Relaxed point defects in BaMg2O3 (Immm)

Each is one defect in a periodic cell, named by the atoms that it adds and removes. Nearby atoms may have rearranged, and its site needn't be the most stable one. Unless it was free, the lattice is the bulk crystal's, which may come from another functional.

Cr in place of one Mg atom (Ba9CrMg17O27, charge +4, atomic moments summing to 1.8 μB), loosely relaxed in r2SCAN:
54
Lattice="5.3898 6.262 5.2897 -5.3898 6.262 5.2897 5.3898 -6.262 5.2897" pbc="T T T"
Mg -1.81 2.121 2.008
Mg 1.808 2.122 2.008
O 1.627 0.001 2.474
O -0.001 1.864 2.965
Cr -0.001 0.001 3.277
O 3.575 0.002 5.306
Ba -1.855 2.168 5.321
Ba 1.853 2.165 5.321
O -0.001 4.147 5.273
O -3.592 4.206 5.297
O 3.588 4.205 5.297
Mg 3.6 0.001 7.316
Mg 7.177 0.001 7.312
Mg 3.578 4.144 7.297
Mg 7.199 4.142 7.297
Mg -0.002 4.159 7.299
Mg -0.001 8.366 7.3
Mg -0.001 0.001 7.39
O -0.001 2.057 7.536
O 3.635 -2.128 7.625
O 7.142 -2.126 7.626
O 3.635 2.13 7.624
O 7.141 2.128 7.625
O -0.002 6.262 7.587
O 3.761 6.263 7.764
O 1.811 0.001 8.249
O -1.813 4.208 8.242
O 1.809 4.207 8.242
O -1.813 8.318 8.241
O 1.81 8.319 8.242
O 5.389 0.001 8.302
O 5.389 4.399 8.252
Mg 1.798 -2.075 8.545
Mg 1.799 2.077 8.546
Mg 5.388 -2.018 8.576
Mg 5.388 2.02 8.577
Mg -1.752 6.263 8.6
Mg 1.75 6.263 8.597
O 5.387 6.263 10.243
Ba -0.002 0.002 10.493
Ba 3.609 0.001 10.557
Ba 7.168 0.001 10.561
O 1.799 2.059 10.588
O 5.388 2.119 10.564
O 8.977 2.059 10.587
Ba 3.532 4.097 10.607
Ba 7.245 4.099 10.61
Ba -0.001 4.162 10.572
O 1.813 6.264 10.593
Ba -0.001 8.364 10.571
O 5.388 4.207 12.823
O 3.576 6.263 13.537
Mg 3.588 4.186 13.835
Mg 3.588 8.34 13.834

Cr in place of one Mg atom (Ba9CrMg17O27, charge +2, atomic moments summing to 1.8 μB), loosely relaxed in r2SCAN:
54
Lattice="5.3898 6.262 5.2897 -5.3898 6.262 5.2897 5.3898 -6.262 5.2897" pbc="T T T"
Mg -1.78 2.134 2.015
Mg 1.776 2.134 2.016
O 1.618 0.001 2.429
O -0.002 1.991 3.044
O 0.002 0.003 5.055
O 3.574 0 5.299
Ba -1.833 2.152 5.31
Ba 1.833 2.16 5.311
O -3.606 4.199 5.294
O -0.003 4.17 5.291
O 3.605 4.207 5.294
Mg 3.602 0.001 7.31
Mg 7.177 0.001 7.311
Mg 3.609 4.13 7.305
Mg 7.168 4.131 7.306
Mg -0.001 4.184 7.305
Mg 0.001 8.341 7.307
O 3.627 -2.104 7.606
O 7.15 -2.105 7.606
O -0.002 2.074 7.561
O 3.628 2.107 7.609
O 7.15 2.107 7.606
O -0.002 6.262 7.601
O 3.767 6.263 7.711
O 1.793 0.001 8.231
O -1.829 4.207 8.242
O 1.826 4.207 8.242
O -1.829 8.319 8.239
O 1.828 8.319 8.243
O 5.389 0.002 8.308
O 5.389 4.274 8.331
Mg 1.804 -2.085 8.542
Mg 1.804 2.086 8.542
Mg 5.388 -2.047 8.583
Mg 5.39 2.051 8.585
Mg -1.767 6.263 8.594
Mg 1.765 6.263 8.595
Cr 5.385 6.263 8.55
Ba 0.013 0.001 10.471
Ba 3.611 -0.006 10.559
Ba 7.151 0.001 10.56
O 1.789 2.066 10.584
O 5.382 2.091 10.583
O 8.996 2.059 10.583
Ba 3.56 4.12 10.597
Ba 7.216 4.104 10.599
Ba 0 4.19 10.564
O 1.809 6.265 10.59
Ba -0.004 8.337 10.563
Mg 5.387 6.262 12.595
O 5.388 4.189 12.851
O 3.594 6.263 13.528
Mg 3.582 4.176 13.832
Mg 3.582 8.35 13.831

Cr in place of one Mg atom (Ba9CrMg17O27, atomic moments summing to 3.4 μB), loosely relaxed in r2SCAN:
54
Lattice="5.3898 6.262 5.2897 -5.3898 6.262 5.2897 5.3898 -6.262 5.2897" pbc="T T T"
Ba 0.003 0.002 0.026
Mg 1.817 -2.095 2
Mg 1.816 2.097 2
O 1.85 0.001 2.167
O 0.017 2.044 3.003
Cr 0.063 0.001 3.249
O 3.586 -4.161 5.29
Ba 1.785 -2.067 5.298
O 3.586 0.002 5.288
Ba 1.783 2.07 5.3
O -0.001 4.166 5.286
O 3.586 4.162 5.291
Ba 1.789 6.263 5.29
Mg 3.605 0.001 7.311
Mg 7.176 0.001 7.31
Mg -0.006 4.174 7.307
Mg 3.58 4.184 7.305
Mg 3.582 8.343 7.304
Mg -0.005 8.351 7.309
O 3.542 6.263 7.512
O 3.611 -2.104 7.603
O 7.173 -2.097 7.593
O -0.007 2.091 7.615
O 3.611 2.106 7.603
O 7.172 2.099 7.593
O -0.006 6.263 7.582
O 1.814 0.001 8.267
O 5.391 0.002 8.278
O -1.804 4.183 8.279
O 1.792 4.181 8.273
O 5.408 4.221 8.291
O -1.805 8.343 8.278
O 1.794 8.345 8.274
Mg -1.796 6.263 8.547
Mg 1.783 6.263 8.55
Mg 5.393 -2.076 8.564
Mg 1.8 2.095 8.559
Mg 5.393 2.079 8.565
Ba 3.595 -0.001 10.565
O 1.798 2.106 10.569
O 5.387 2.099 10.577
Ba -0.003 4.175 10.565
Ba 3.596 4.196 10.569
O 1.793 6.264 10.577
Ba 3.599 8.333 10.573
Ba -0.004 8.35 10.565
O 1.796 10.419 10.568
O 5.345 6.262 10.652
Mg 5.377 6.263 12.652
O 5.382 4.173 12.903
O 3.566 6.263 13.584
Mg 7.188 4.169 13.848
Mg 3.583 4.172 13.855
Mg 3.583 8.354 13.854

Cr in place of one Mg atom (Ba9CrMg17O27, charge +1, atomic moments summing to 2.7 μB), loosely relaxed in r2SCAN:
54
Lattice="5.3898 6.262 5.2897 -5.3898 6.262 5.2897 5.3898 -6.262 5.2897" pbc="T T T"
Mg 1.819 -2.106 2.019
Mg 1.818 2.107 2.017
O 1.775 0.001 2.368
O 0.014 2.003 2.992
Cr 0.022 -0.001 3.241
Ba 1.819 -2.107 5.284
O 3.597 0.003 5.297
Ba 1.819 2.11 5.292
O -3.602 4.201 5.294
O -0.002 4.151 5.28
O 3.596 4.205 5.301
Ba -1.773 6.262 5.289
Ba 1.772 6.264 5.298
Mg 3.613 0.001 7.309
Mg 7.166 0.001 7.306
Mg -0.006 4.167 7.298
Mg 3.576 4.169 7.319
Mg -0.005 8.359 7.301
Mg 3.579 8.355 7.317
O 3.618 -2.111 7.604
O 7.163 -2.103 7.597
O -0.004 2.072 7.573
O 3.62 2.111 7.605
O 7.162 2.105 7.597
O -0.005 6.263 7.571
O 3.62 6.263 7.72
O 1.807 0.001 8.237
O 5.39 0 8.311
O -1.795 4.179 8.279
O 1.785 4.177 8.268
O 5.403 4.259 8.28
O -1.796 8.348 8.279
O 1.788 8.349 8.269
Mg 1.799 -2.083 8.55
Mg 1.8 2.085 8.548
Mg 5.391 -2.075 8.568
Mg 5.392 2.074 8.571
Mg -1.765 6.263 8.576
Mg 1.758 6.263 8.578
O 5.369 6.264 10.489
O 1.791 2.063 10.583
O 5.387 2.113 10.573
O 8.983 2.06 10.59
Ba -0.002 4.175 10.57
Ba 3.568 4.17 10.559
O 1.77 6.265 10.586
Ba -0.002 8.351 10.573
Ba 3.568 8.358 10.567
Mg 5.383 6.264 12.585
O 5.385 4.192 12.862
O 3.578 6.263 13.537
Mg 3.585 4.183 13.84
Mg 3.584 8.344 13.838
Ba 5.385 6.266 15.774

Cr in place of one Mg atom (Ba9CrMg17O27, charge +3, atomic moments summing to 0.9 μB), loosely relaxed in r2SCAN:
54
Lattice="5.3898 6.262 5.2897 -5.3898 6.262 5.2897 5.3898 -6.262 5.2897" pbc="T T T"
Mg -1.816 2.128 2.015
Mg 1.814 2.13 2.017
O 1.624 0.003 2.476
O -0.001 1.861 2.959
Cr -0.001 0.005 3.285
O 0 0.004 4.962
O 3.573 -0.003 5.309
Ba -1.849 2.17 5.319
Ba 1.847 2.172 5.319
O -0.002 4.147 5.271
O -3.602 4.212 5.309
O 3.601 4.209 5.308
Mg 3.601 0.003 7.312
Mg 7.176 0.003 7.31
Mg 3.573 4.139 7.307
Mg 7.205 4.137 7.309
Mg -0.001 4.175 7.297
Mg 0 8.35 7.297
Mg -0.001 0.003 7.39
O 3.639 -2.125 7.622
O 7.138 -2.124 7.622
O 0 2.056 7.552
O 3.639 2.131 7.623
O 7.138 2.129 7.622
O -0.001 6.263 7.574
O 3.765 6.265 7.766
O 5.389 4.411 8.247
O 1.81 0.001 8.256
O 5.389 0.005 8.31
O -1.812 4.206 8.253
O 1.81 4.205 8.251
O -1.813 8.322 8.25
O 1.811 8.323 8.252
Mg 1.806 -2.081 8.554
Mg 5.389 -1.999 8.583
Mg 5.389 2.008 8.583
Mg 1.805 2.083 8.553
Mg -1.742 6.264 8.608
Mg 1.741 6.264 8.605
Ba -0.006 0.01 10.503
Ba 3.62 0.003 10.573
Ba 7.161 0.004 10.575
O 1.793 2.054 10.597
O 5.387 2.123 10.561
O 8.987 2.057 10.594
Ba 3.537 4.091 10.604
Ba 7.237 4.088 10.606
Ba 0.003 4.184 10.571
O 1.814 6.259 10.596
Ba 0.001 8.331 10.572
O 5.388 4.21 12.844
O 3.578 6.262 13.543
Mg 3.581 4.181 13.843
Mg 3.583 8.345 13.84
